Relaxed structures: P63/mmc CuAlO2(10-10) on F-43m SiGe(110)

2 cells of CuAlO2(10-10) on 3 of SiGe(110), with [1-210] along [001]; the film is strained by +3.9% and −2.4% in the plane and −0.2% along its normal. The learned potential PET-MAD placed the film on the substrate, for up to three pairs of terminations. DFT then relaxed up to 6 Å on each side of the interface, with the rest of the substrate held and the rest of the film rigid, and the same atoms of each slab alone.

The interface (32 Al, 32 Cu, 36 Ge, 6 H, 64 O and 36 Si atoms), relaxed in r2SCAN+rVV10:
206
Lattice="0 5.5305 0 -11.7319 0 0 0 0 57.6" pbc="T T F"
H -9.77 3.64 7.232
H -5.859 3.64 7.232
H -1.949 3.64 7.232
H -11.718 0.519 7.262
H -7.808 0.519 7.262
H -3.897 0.519 7.262
Si -11.725 1.399 8.469
Si -7.814 1.399 8.469
Si -3.903 1.399 8.469
Ge -9.769 2.748 8.485
Ge -5.858 2.748 8.485
Ge -1.948 2.748 8.485
Ge -11.725 0.002 10.404
Ge -7.814 0.002 10.404
Ge -3.903 0.002 10.404
Si -9.771 4.153 10.404
Si -5.86 4.153 10.404
Si -1.95 4.153 10.404
Si -11.729 1.384 12.357
Si -7.819 1.384 12.357
Si -3.908 1.384 12.357
Ge -9.773 2.767 12.359
Ge -5.862 2.767 12.359
Ge -1.952 2.767 12.359
Ge -7.821 0 14.313
Ge -3.911 0 14.313
Ge 0 0 14.313
Si -9.777 4.148 14.313
Si -5.866 4.148 14.313
Si -1.955 4.148 14.313
Si -7.821 1.383 16.268
Si -3.911 1.383 16.268
Si 0 1.383 16.268
Ge -9.777 2.765 16.268
Ge -5.866 2.765 16.268
Ge -1.955 2.765 16.268
Ge -7.821 0 18.224
Ge -3.911 0 18.224
Ge 0 0 18.224
Si -9.777 4.148 18.224
Si -5.866 4.148 18.224
Si -1.955 4.148 18.224
Si -7.821 1.383 20.179
Si -3.911 1.383 20.179
Si 0 1.383 20.179
Ge -9.777 2.765 20.179
Ge -5.866 2.765 20.179
Ge -1.955 2.765 20.179
Ge -7.821 0 22.134
Ge -3.911 0 22.134
Ge 0 0 22.134
Si -9.777 4.148 22.134
Si -5.866 4.148 22.134
Si -1.955 4.148 22.134
Si -7.821 1.383 24.09
Si -3.911 1.383 24.09
Si 0 1.383 24.09
Ge -9.777 2.765 24.09
Ge -5.866 2.765 24.09
Ge -1.955 2.765 24.09
Ge -3.901 0.007 26.047
Ge -0.015 0.007 26.046
Ge -7.824 5.489 26.007
Si -9.81 4.141 26.066
Si -5.838 4.141 26.066
Si -1.958 4.133 26.063
Si -7.826 1.482 27.872
Si -3.859 1.328 28.039
Si -0.061 1.329 28.039
Ge -9.841 2.73 28.022
Ge -5.811 2.729 28.022
Ge -1.96 2.763 28.019
Ge -7.828 5.433 29.564
Si -9.922 4.34 29.797
Si -5.736 4.34 29.796
Ge -3.721 0.028 30.018
Ge -0.204 0.027 30.017
Si -1.963 3.93 30.088
O -9.757 3.935 31.501
O -5.904 3.934 31.5
Cu -7.831 1.257 31.72
O -9.68 1.279 31.752
O -5.982 1.279 31.751
Cu -7.83 3.917 31.818
Cu -1.966 3.722 32.373
Al -10.755 5.461 32.387
Al -4.908 5.461 32.386
Al -10.625 2.616 32.506
Al -5.038 2.616 32.506
O -11.673 4.016 33.132
O -3.991 4.015 33.133
O -3.902 1.294 33.219
Cu -1.966 1.302 33.214
O -0.03 1.294 33.218
O -9.732 2.656 34.122
Cu -7.833 2.65 34.14
O -5.933 2.656 34.121
O -9.755 5.406 34.064
Cu -7.832 5.402 34.099
O -5.911 5.406 34.063
Al -10.77 1.26 34.886
Al -4.896 1.26 34.886
Al -10.789 4.041 34.858
Al -4.876 4.041 34.858
Cu -1.967 2.633 35.69
O -3.888 2.653 35.678
O -0.047 2.654 35.678
O -3.885 5.414 35.675
Cu -1.967 5.437 35.699
O -0.05 5.416 35.675
O -9.763 1.264 36.51
Cu -7.834 1.263 36.526
O -5.904 1.265 36.51
O -9.764 4.036 36.508
Cu -7.834 4.038 36.522
O -5.902 4.037 36.507
Al -10.767 2.651 37.323
Al -4.901 2.651 37.322
Al -10.767 5.416 37.323
Al -4.901 5.416 37.322
O -3.894 1.261 38.14
Cu -1.967 1.268 38.14
O -0.039 1.278 38.14
O -3.894 4.026 38.14
Cu -1.967 4.033 38.14
O -0.039 4.043 38.14
O -9.76 2.643 38.956
Cu -7.834 2.651 38.959
O -5.906 2.66 38.956
O -9.76 5.409 38.956
Cu -7.834 5.416 38.959
O -5.906 5.425 38.956
Al -10.767 1.268 39.772
Al -4.901 1.268 39.772
Al -10.767 4.034 39.772
Al -4.901 4.033 39.772
O -3.894 2.643 40.59
Cu -1.967 2.651 40.589
O -0.039 2.66 40.589
O -3.894 5.409 40.59
Cu -1.967 5.416 40.589
O -0.039 5.425 40.589
O -9.76 1.261 41.406
Cu -7.834 1.268 41.408
O -5.906 1.278 41.405
O -9.76 4.026 41.406
Cu -7.834 4.033 41.408
O -5.906 4.043 41.405
Al -10.767 2.651 42.222
Al -4.901 2.651 42.221
Al -10.767 5.416 42.222
Al -4.901 5.416 42.221
O -3.894 1.261 43.039
Cu -1.967 1.268 43.039
O -0.039 1.278 43.039
O -3.894 4.026 43.039
Cu -1.967 4.033 43.039
O -0.039 4.043 43.039
O -9.76 2.643 43.855
Cu -7.834 2.651 43.857
O -5.906 2.66 43.854
O -9.76 5.409 43.855
Cu -7.834 5.416 43.857
O -5.906 5.425 43.854
Al -10.767 1.268 44.671
Al -4.901 1.268 44.67
Al -10.767 4.034 44.671
Al -4.901 4.033 44.67
O -3.91 2.65 45.485
Cu -1.968 2.65 45.485
O -0.026 2.651 45.484
O -3.91 5.415 45.485
Cu -1.968 5.415 45.485
O -0.026 5.417 45.484
O -9.741 1.267 46.329
Cu -7.831 1.266 46.341
O -5.921 1.269 46.33
O -9.741 4.032 46.329
Cu -7.831 4.032 46.341
O -5.921 4.034 46.33
Al -10.744 2.65 47.124
Al -4.921 2.65 47.126
Al -10.744 5.416 47.124
Al -4.921 5.416 47.126
O -3.89 1.267 47.874
Cu -1.967 1.266 47.884
O -0.042 1.268 47.873
O -3.89 4.033 47.874
Cu -1.967 4.031 47.884
O -0.042 4.033 47.873
Cu -7.832 2.647 48.775
Cu -7.832 5.412 48.775
O -9.785 2.649 48.894
O -5.878 2.651 48.894
O -9.785 5.414 48.894
O -5.878 5.417 48.894
Al -10.995 1.269 49.557
Al -4.668 1.268 49.557
Al -10.995 4.034 49.557
Al -4.668 4.033 49.557
Cu -1.966 2.649 50.348
Cu -1.966 5.414 50.348
O -3.845 2.65 50.352
O -0.086 2.65 50.35
O -3.845 5.416 50.352
O -0.086 5.416 50.35

The strained slab of P63/mmc CuAlO2(10-10) alone (32 Al, 32 Cu and 64 O atoms), relaxed in r2SCAN+rVV10:
128
Lattice="0 5.5305 0 -11.7319 0 0 0 0 32" pbc="T T F"
O -9.718 1.265 6.652
Cu -7.838 1.265 6.683
O -5.959 1.266 6.652
O -9.718 4.031 6.652
Cu -7.838 4.031 6.683
O -5.959 4.031 6.652
Al -10.534 2.648 7.449
Al -5.143 2.648 7.449
Al -10.534 5.413 7.45
Al -5.143 5.413 7.449
O -3.928 1.265 8.116
O -0.018 1.266 8.116
O -3.927 4.031 8.116
O -0.018 4.031 8.116
Cu -1.973 1.265 8.249
Cu -1.973 4.03 8.249
O -9.762 2.648 9.127
Cu -7.839 2.648 9.118
O -5.915 2.648 9.126
O -9.762 5.414 9.127
Cu -7.839 5.413 9.118
O -5.915 5.414 9.126
Al -10.797 1.266 9.872
Al -4.88 1.266 9.871
Al -10.797 4.031 9.872
Al -4.88 4.03 9.871
O -3.881 2.648 10.671
Cu -1.973 2.648 10.664
O -0.065 2.649 10.671
O -3.881 5.413 10.671
Cu -1.973 5.413 10.664
O -0.065 5.414 10.671
O -9.782 1.265 11.513
Cu -7.839 1.266 11.509
O -5.897 1.266 11.512
O -9.782 4.031 11.513
Cu -7.839 4.031 11.509
O -5.897 4.032 11.512
Al -10.773 2.649 12.326
Al -4.907 2.648 12.326
Al -10.773 5.414 12.326
Al -4.907 5.414 12.326
O -3.9 1.258 13.144
Cu -1.973 1.266 13.143
O -0.045 1.275 13.143
O -3.9 4.024 13.144
Cu -1.973 4.031 13.143
O -0.045 4.04 13.143
O -9.766 2.641 13.96
Cu -7.84 2.648 13.962
O -5.912 2.658 13.959
O -9.766 5.406 13.96
Cu -7.84 5.413 13.962
O -5.912 5.423 13.959
Al -10.773 1.266 14.776
Al -4.907 1.266 14.775
Al -10.773 4.031 14.776
Al -4.907 4.031 14.775
O -3.9 2.641 15.593
Cu -1.973 2.648 15.593
O -0.045 2.658 15.593
O -3.9 5.406 15.593
Cu -1.973 5.414 15.593
O -0.045 5.423 15.593
O -9.766 1.258 16.409
Cu -7.84 1.266 16.411
O -5.912 1.275 16.409
O -9.766 4.024 16.409
Cu -7.84 4.031 16.411
O -5.912 4.04 16.409
Al -10.773 2.649 17.225
Al -4.907 2.648 17.224
Al -10.773 5.414 17.225
Al -4.907 5.414 17.224
O -3.9 1.258 18.042
Cu -1.973 1.266 18.042
O -0.045 1.275 18.042
O -3.9 4.024 18.042
Cu -1.973 4.031 18.042
O -0.045 4.04 18.042
O -9.766 2.641 18.858
Cu -7.84 2.648 18.861
O -5.912 2.658 18.858
O -9.766 5.406 18.858
Cu -7.84 5.413 18.861
O -5.912 5.423 18.858
Al -10.773 1.266 19.674
Al -4.907 1.266 19.674
Al -10.773 4.031 19.674
Al -4.907 4.031 19.674
O -3.916 2.648 20.488
Cu -1.974 2.648 20.489
O -0.032 2.649 20.488
O -3.916 5.413 20.488
Cu -1.974 5.413 20.489
O -0.032 5.414 20.488
O -9.747 1.264 21.332
Cu -7.837 1.264 21.345
O -5.927 1.266 21.333
O -9.747 4.03 21.332
Cu -7.837 4.029 21.345
O -5.927 4.032 21.333
Al -10.75 2.648 22.128
Al -4.927 2.648 22.13
Al -10.75 5.413 22.128
Al -4.927 5.413 22.13
O -3.896 1.265 22.878
Cu -1.973 1.263 22.887
O -0.048 1.265 22.877
O -3.896 4.03 22.878
Cu -1.973 4.029 22.887
O -0.048 4.03 22.877
Cu -7.838 2.644 23.779
Cu -7.838 5.41 23.779
O -9.791 2.647 23.898
O -5.884 2.649 23.897
O -9.791 5.412 23.898
O -5.884 5.414 23.897
Al -11.001 1.266 24.561
Al -4.674 1.266 24.561
Al -11.001 4.031 24.561
Al -4.674 4.031 24.561
O -3.851 2.648 25.355
Cu -1.972 2.646 25.352
O -0.092 2.648 25.354
O -3.851 5.413 25.355
Cu -1.972 5.412 25.352
O -0.092 5.413 25.354
